Relaxed structures: Dy on GaSb(110)

The contact is strained to fit the semiconductor's face, in one or more orientations, and the learned potential PET-MAD chose the terminations. DFT then relaxed each cell, with the semiconductor's middle held.

A periodic cell with two interfaces (Dy52Ga52Sb53), relaxed in r2SCAN:
157
Lattice="0 6.1322 0 -17.3443 0 0 -6.0644 3.0564 41.804" pbc="T T T"
Sb -15.176 1.533 1.084
Sb -10.84 1.533 1.084
Sb -6.504 1.533 1.084
Sb -2.168 1.533 1.084
Ga -17.344 6.132 1.084
Ga -13.008 6.132 1.084
Ga -8.672 6.132 1.084
Ga -4.336 6.132 1.084
Ga -15.176 3.066 3.252
Ga -10.84 3.066 3.252
Ga -6.504 3.066 3.252
Ga -2.168 3.066 3.252
Sb -17.344 4.599 3.252
Sb -13.008 4.599 3.252
Sb -8.672 4.599 3.252
Sb -4.336 4.599 3.252
Sb -15.176 1.533 5.42
Sb -10.84 1.533 5.42
Sb -6.504 1.533 5.42
Sb -2.168 1.533 5.42
Ga -17.344 6.132 5.42
Ga -13.008 6.132 5.42
Ga -8.672 6.132 5.42
Ga -4.336 6.132 5.42
Sb -8.749 4.507 7.539
Sb -4.322 4.528 7.5
Ga -10.994 3.006 7.603
Ga -6.527 3.04 7.618
Ga -2.126 3.045 7.567
Ga -15.166 3.201 7.565
Sb -17.374 4.659 7.609
Sb -13.04 4.768 7.702
Ga -4.135 6.185 9.484
Ga -8.626 6.126 9.576
Sb -10.98 1.457 9.826
Sb -6.433 1.561 9.807
Sb -1.962 1.706 9.821
Ga -17.106 6.273 9.793
Sb -14.764 2.871 10.31
Ga -14.658 6.19 10.45
Dy -11.818 4.577 10.606
Sb -4.704 4.643 11.662
Dy -4.148 1.645 12.012
Sb -8.741 4.679 11.953
Dy -8.753 1.648 12.078
Dy -12.838 1.475 12.357
Ga -15.881 1.577 12.711
Dy -15.886 4.627 12.705
Sb -18.631 6.171 12.898
Ga -18.246 2.748 13.498
Sb -12.963 4.463 13.538
Ga -10.487 6.009 13.697
Ga -10.522 3.208 13.778
Ga -3.172 4.315 13.855
Sb -6.36 1.682 14.23
Dy -6.42 4.745 14.172
Dy -3.34 1.655 15.42
Dy -14.785 2.057 15.6
Dy -17.975 5.027 15.681
Dy -8.964 1.623 15.896
Ga -3.862 4.689 16.247
Dy -11.586 4.772 16.205
Ga -15.045 5.092 16.193
Sb -17.788 2.014 16.342
Sb -11.852 1.677 16.819
Sb -8.466 4.782 16.833
Ga -5.829 6.542 16.797
Dy -5.894 3.273 17.917
Dy -19.653 3.306 18.578
Dy -16.122 3.457 18.628
Dy -14.128 6.376 18.652
Dy -3.879 6.338 18.779
Dy -17.709 6.412 18.923
Dy -9.335 3.082 19.248
Dy -12.794 3.356 19.2
Dy -10.656 6.181 19.233
Dy -7.178 6.34 19.464
Dy -4.371 3.966 21.206
Dy -17.93 4.226 21.483
Dy -19.726 7.233 21.539
Dy -16.046 7.57 21.579
Dy -7.504 4.083 21.918
Dy -14.462 4.467 21.953
Dy -12.631 7.42 21.965
Dy -11.046 4.19 22.069
Dy -9.038 7.169 22.235
Dy -5.58 6.96 22.706
Dy -17.938 6.467 24.05
Dy -19.728 3.401 24.111
Dy -14.705 6.423 24.642
Dy -16.299 3.366 24.743
Dy -9.248 3.564 24.697
Dy -11.039 6.422 24.756
Dy -5.677 3.602 24.877
Dy -12.798 3.314 25.413
Dy -20.984 6.468 25.723
Dy -7.579 6.542 25.858
Ga -18.196 4.912 26.364
Ga -20.824 3.19 26.794
Ga -13.083 5.933 26.911
Ga -7.542 3.633 27.077
Sb -14.963 8.127 27.372
Sb -10.181 8.096 27.366
Ga -5.68 8.046 27.555
Dy -18.106 8.002 27.667
Dy -10.349 5.017 27.783
Dy -15.793 4.968 28.144
Dy -5.21 5.166 28.533
Sb -19.46 4.68 28.758
Dy -12.641 8.107 29.544
Sb -12.815 5.048 29.603
Sb -8.046 4.977 29.69
Dy -7.977 8.035 29.745
Sb -4.719 2.352 30.106
Ga -16.764 3.144 30.449
Sb -17.405 6.601 30.402
Dy -20.316 6.294 31.539
Dy -10.428 4.853 31.709
Dy -15.01 5.033 31.787
Dy -6.095 4.499 31.933
Sb -10.467 7.915 31.879
Sb -14.412 8.077 32.021
Ga -8.053 6.698 32.416
Ga -5.627 7.44 32.417
Dy -17.15 7.813 33.312
Ga -20.129 8.299 33.786
Sb -21.097 4.645 34.113
Sb -17.053 4.679 34.121
Sb -12.579 4.864 34.078
Sb -8.306 4.623 34.202
Ga -5.938 2.967 34.264
Ga -10.58 3.078 34.27
Ga -14.642 3.266 34.376
Ga -21.241 6.122 36.384
Ga -16.905 6.122 36.384
Ga -12.569 6.122 36.384
Ga -8.232 6.122 36.384
Sb -19.073 7.655 36.384
Sb -14.737 7.655 36.384
Sb -10.401 7.655 36.384
Sb -6.064 7.655 36.384
Ga -19.073 3.056 38.552
Ga -14.737 3.056 38.552
Ga -10.401 3.056 38.552
Ga -6.064 3.056 38.552
Sb -21.241 4.589 38.552
Sb -16.905 4.589 38.552
Sb -12.569 4.589 38.552
Sb -8.232 4.589 38.552
Ga -21.241 6.122 40.72
Ga -16.905 6.122 40.72
Ga -12.569 6.122 40.72
Ga -8.232 6.122 40.72
Sb -19.073 7.655 40.72
Sb -14.737 7.655 40.72
Sb -10.401 7.655 40.72
Sb -6.064 7.655 40.72

A periodic cell with two interfaces (Dy42Ga52Sb51), relaxed in r2SCAN:
145
Lattice="8.6722 6.1322 0 -8.6722 6.1322 0 -4.2263 -4.4688 38.7467" pbc="T T T"
Ga 0 0 1.084
Sb -2.168 1.533 1.084
Sb 2.168 1.533 1.084
Ga -4.336 6.132 1.084
Ga 0 6.132 1.084
Ga 4.336 6.132 1.084
Sb -2.168 7.665 1.084
Sb 2.168 7.665 1.084
Ga -2.168 3.066 3.252
Ga 2.168 3.066 3.252
Sb -4.336 4.599 3.252
Sb 0 4.599 3.252
Sb 4.336 4.599 3.252
Ga -2.168 9.198 3.252
Ga 2.168 9.198 3.252
Sb 0 10.731 3.252
Ga 0 0 5.42
Sb -2.168 1.533 5.42
Sb 2.168 1.533 5.42
Ga -4.336 6.132 5.42
Ga 0 6.132 5.42
Ga 4.336 6.132 5.42
Sb -2.168 7.665 5.42
Sb 2.168 7.665 5.42
Sb -0.009 4.524 7.537
Ga -2.182 9.331 7.462
Ga -2.224 3.04 7.605
Sb -4.354 4.619 7.582
Sb 4.309 4.631 7.602
Ga 2.192 9.19 7.588
Ga 2.196 2.989 7.702
Sb -8.632 4.659 7.699
Ga 0.033 6.311 9.437
Sb 2.361 7.521 9.648
Sb -2.218 7.816 9.605
Sb -2.134 1.588 9.857
Ga -4.329 5.835 9.94
Ga -0.028 -0.177 10.133
Sb 2.23 1.588 10.054
Ga 4.742 5.542 10.093
Ga -2.931 9.646 11.53
Dy 0.173 8.647 11.634
Sb -0.467 5.461 11.846
Dy -4.38 2.03 11.883
Dy -0.119 2.43 12.138
Ga -1.004 -0.837 12.481
Ga 3.234 2.63 12.648
Dy -3.42 6.277 12.588
Sb -6.053 4.418 12.681
Sb 3.753 5.524 13.489
Sb -2.627 3.615 13.945
Dy 0.703 5.806 14.508
Dy -2.555 9.504 14.517
Dy -7.619 6.003 14.739
Sb 0.432 8.847 14.729
Dy -2.408 0.803 14.878
Ga -0.159 2.799 15.17
Dy -5.359 3.225 15.62
Dy 2.661 3.279 15.578
Sb -4.235 6.88 15.646
Ga 3.522 6.25 16.176
Ga -1.131 7.386 16.498
Dy -2.143 4.635 16.839
Ga -2.769 -1.065 17.077
Dy -8.876 3.964 17.453
Dy -0.44 1.376 17.829
Dy 1.186 6.171 17.926
Dy -6.011 5.986 17.968
Dy -3.63 1.6 18.304
Dy -3.328 8.447 18.266
Sb 2.057 2.975 18.608
Sb -6.409 2.851 18.724
Ga 3.881 5.068 18.668
Dy -4.014 4.383 20.097
Dy -2.208 -1.284 20.2
Dy -0.314 4.201 20.487
Dy -0.532 7.618 20.674
Dy 1.306 1.27 21.041
Dy -5.534 1.239 21.183
Dy -7.557 4.301 21.171
Dy 3.186 4.09 21.291
Dy -3.659 7.403 21.576
Dy -2.171 1.601 21.845
Ga -2.401 4.682 22.337
Ga 1.241 5.816 22.846
Ga -0.036 0.098 23.368
Dy -10.38 3.696 23.465
Dy -5.619 5.631 23.655
Dy 0.294 3.182 23.777
Sb 3.462 2.505 23.975
Dy -4.564 -0.531 24.071
Dy -6.901 2.28 24.173
Dy -1.488 6.461 24.302
Dy -3.619 3.122 24.427
Ga -8.068 4.852 25.424
Dy -1.553 0.71 25.987
Ga -9.112 2.46 25.963
Ga -3.776 5.932 26.145
Sb -1.373 3.934 26.346
Ga -5.738 4.283 26.299
Sb -2.706 -2.229 26.474
Dy 1.24 5.772 26.498
Sb -4.672 1.108 26.586
Dy 2.016 1.334 26.749
Dy -2.144 7.498 28.212
Dy -7.904 3.766 28.339
Dy -4.087 3.313 28.595
Ga 2.715 4.244 28.627
Sb -0.298 0.438 28.834
Sb -4.848 6.265 28.872
Dy -3.297 -0.644 29.021
Dy -0.143 3.455 28.996
Sb -8.093 0.31 29.236
Sb -10.72 3.261 30.946
Ga -4.276 1.445 30.981
Sb 2.303 3.205 31.12
Sb -6.286 3.32 31.062
Ga -4.21 7.718 31.089
Sb -2.233 3.3 31.175
Ga -0.019 1.688 31.276
Ga -8.439 1.815 31.332
Ga -6.394 -1.403 33.327
Ga -2.058 -1.403 33.327
Sb -8.562 0.13 33.327
Sb -4.226 0.13 33.327
Sb 0.11 0.13 33.327
Ga -6.394 4.729 33.327
Ga -2.058 4.729 33.327
Sb -4.226 6.263 33.327
Ga -8.562 1.663 35.495
Ga -4.226 1.663 35.495
Ga 0.11 1.663 35.495
Sb -10.73 3.196 35.495
Sb -6.394 3.196 35.495
Sb -2.058 3.196 35.495
Sb 2.278 3.196 35.495
Ga -4.226 7.796 35.495
Ga -6.394 -1.403 37.663
Ga -2.058 -1.403 37.663
Sb -8.562 0.13 37.663
Sb -4.226 0.13 37.663
Sb 0.11 0.13 37.663
Ga -6.394 4.729 37.663
Ga -2.058 4.729 37.663
Sb -4.226 6.263 37.663

A periodic cell with two interfaces (Dy41Ga39Sb40), relaxed in r2SCAN:
120
Lattice="4.3361 6.1322 0 -8.6722 6.1322 0 -4.4315 -0.9316 43.0372" pbc="T T T"
Sb -2.168 1.533 1.084
Ga -8.672 6.132 1.084
Ga -4.336 6.132 1.084
Ga 0 6.132 1.084
Sb -6.504 7.665 1.084
Sb -2.168 7.665 1.084
Ga -2.168 3.066 3.252
Sb -4.336 4.599 3.252
Sb 0 4.599 3.252
Ga -6.504 9.198 3.252
Ga -2.168 9.198 3.252
Sb -4.336 10.731 3.252
Sb -2.168 1.533 5.42
Ga -8.672 6.132 5.42
Ga -4.336 6.132 5.42
Ga 0 6.132 5.42
Sb -6.504 7.665 5.42
Sb -2.168 7.665 5.42
Sb -0.008 4.537 7.511
Ga -2.065 9.239 7.536
Ga -2.277 3.084 7.588
Ga -6.477 9.169 7.648
Sb -4.314 10.745 7.616
Sb -4.329 4.77 7.708
Ga 0.133 6.228 9.495
Ga -8.738 6.297 9.715
Sb -2.038 7.721 9.846
Sb -2.187 1.728 9.894
Sb -6.474 7.702 9.916
Dy -6.029 4.638 10.393
Ga -2.918 4.426 10.848
Sb -0.159 4.684 11.653
Sb -4.556 10.7 11.709
Dy -4.156 7.724 11.967
Ga -7.29 8.487 12.439
Dy -0.119 7.883 12.493
Sb -4.831 4.955 13.29
Dy 1.997 4.972 13.945
Dy -1.795 4.302 14.119
Ga -8.887 7.287 14.073
Dy -7.622 4.404 14.464
Ga -2.688 1.575 14.725
Sb -2.43 7.619 14.767
Dy -5.99 7.519 15.025
Ga 0.423 3.332 15.935
Dy -4.294 3.616 16.197
Dy -0.347 6.203 16.539
Sb -5.45 9.944 16.783
Dy -9.531 6.997 16.945
Sb -6.609 5.468 17.183
Ga -1.721 3.778 17.551
Dy -2.722 8.333 18.034
Dy 1.021 4.407 18.949
Dy -6.158 7.791 19.194
Dy -3.536 1.842 19.356
Dy -5.079 4.637 19.63
Dy -8.61 5.073 19.562
Ga -0.505 1.879 19.845
Dy -1.704 5.299 20.106
Dy -6.415 2.827 21.735
Dy -4.149 6.465 22.062
Dy -2.17 0.323 22.17
Dy -5.335 9.481 22.172
Dy -7.27 6.176 22.287
Dy 0.031 3.226 22.409
Dy -3.358 3.429 23.115
Dy -1.058 6.311 23.403
Dy -8.922 5.051 24.917
Dy -3.316 8.124 24.927
Dy -6.546 8.075 24.975
Dy -5.565 4.848 25.18
Dy -1.333 1.977 25.278
Dy 0.873 4.947 25.543
Dy -4.529 1.843 26.427
Dy -2.435 5.078 26.575
Ga -5.788 9.658 27.198
Sb -7.731 6.588 27.315
Dy -7.392 3.657 27.844
Dy -10.553 6.337 28.374
Sb -4.483 3.972 28.626
Dy -5.016 6.979 28.848
Sb -0.467 5.86 28.912
Dy -8.035 9.15 28.905
Ga -5.292 9.836 29.788
Ga -7.921 5.945 30.271
Dy -2.382 4.189 30.834
Ga -9.665 7.745 30.834
Dy -6.505 3.454 30.994
Dy -11.278 5.454 31.605
Sb -3.589 6.836 31.557
Dy -6.482 7.907 32.295
Sb -8.746 4.189 33.101
Ga -2.154 1.963 33.18
Sb -4.462 3.474 33.237
Sb -8.852 9.899 33.177
Ga -6.916 2.121 33.564
Sb -6.557 6.884 35.304
Ga -4.556 5.13 35.416
Ga -0.087 5.191 35.42
Ga -8.668 5.304 35.512
Sb -10.907 6.727 35.463
Sb -2.346 6.629 35.564
Ga -6.6 2.134 37.617
Ga -2.263 2.134 37.617
Sb -8.768 3.667 37.617
Sb -4.432 3.667 37.617
Ga -6.6 8.267 37.617
Sb -8.768 9.8 37.617
Ga -8.768 5.2 39.785
Ga -4.432 5.2 39.785
Ga -0.095 5.2 39.785
Sb -10.936 6.734 39.785
Sb -6.6 6.734 39.785
Sb -2.263 6.734 39.785
Ga -6.6 2.134 41.953
Ga -2.263 2.134 41.953
Sb -8.768 3.667 41.953
Sb -4.432 3.667 41.953
Ga -6.6 8.267 41.953
Sb -8.768 9.8 41.953
